YIn4 (P21/m)

YIn4 was built from YGa4 (P21/m; itself a constructed crystal) by replacing Ga by In.

Method
PBEsol: plane-wave DFT (our DFT code), gave the structure
HSE06: hybrid DFT (our DFT code), relaxed for itself
PET-OMat-S: machine-learned potential, relaxed for itself

Computing times, on virtual CPUs of a shared AMD EPYC server
Method | k-points | One run
PBEsol (our DFT code) | 8×7×3 | 46 s on 1 CPU
v2-sregTM (VASP) | 8×7×3 | not given
r2SCAN (our DFT code) | 8×7×3 | 55 s on 1 CPU
HSE06 (our DFT code) | 8×7×3 | 56 s on 8 CPUs
PET-OMat-S | n/a | under 1 s on 1 CPU
One run is the wall time to compute the 10-atom cell from scratch, at fixed geometry with those k-points, plus any analysis of its bands, orbitals and charges, which differs between methods.

An atom moved by 1.4 Å as the cell relaxed, so its bonds may not be those that it was built with. The relaxed crystal lies within 0.1 Å of the higher symmetry Cmcm. In a test of crystals so near a higher symmetry, about one in twenty had stopped over 1 meV per atom short of its minimum. PBEsol: This metal's shear constants change too much with the k-mesh or smearing to give. HSE06 tends to make a metal's bands too wide and its moments too large, so a GGA is often nearer to measurement. The density of states is a broadened average over interpolated bands, and can be 20% or more from the value at the Fermi level itself.

Structure
The crystal is monoclinic (P21/m). Its primitive cell in POSCAR format:
YIn4
1.0
4.4358 0 0.0057
0 4.5312 0
-2.1877 0 12.036
In Y
8 2
Direct
0.1577 0.25 0.8132
0.8423 0.75 0.1868
0.7508 0.25 0.0013
0.2492 0.75 0.9987
0.9526 0.25 0.4064
0.0474 0.75 0.5936
0.5532 0.25 0.6014
0.4468 0.75 0.3986
0.3524 0.25 0.2071
0.6476 0.75 0.7929

Properties
Property | Method and value
Formation energy (eV/atom) | PBEsol gives −0.340, HSE06 gives −0.358, PET-OMat-S gives −0.296
Volume per atom (Å³) | PBEsol gives 24.20, HSE06 gives 25.08, PET-OMat-S gives 25.69
Bulk modulus (GPa) | PBEsol gives 59, PET-OMat-S gives 46
Density of states at E_F (states/eV per atom) | PBEsol gives 0.42, HSE06 gives 0.36

It has no band gap in PBEsol, and the states at the Fermi level are mainly In p and Y d. It has none in HSE06 either.

Stability
At 0 K, PBEsol finds no imaginary vibration at the zone centre, though r2SCAN in our DFT code finds it unstable against strain.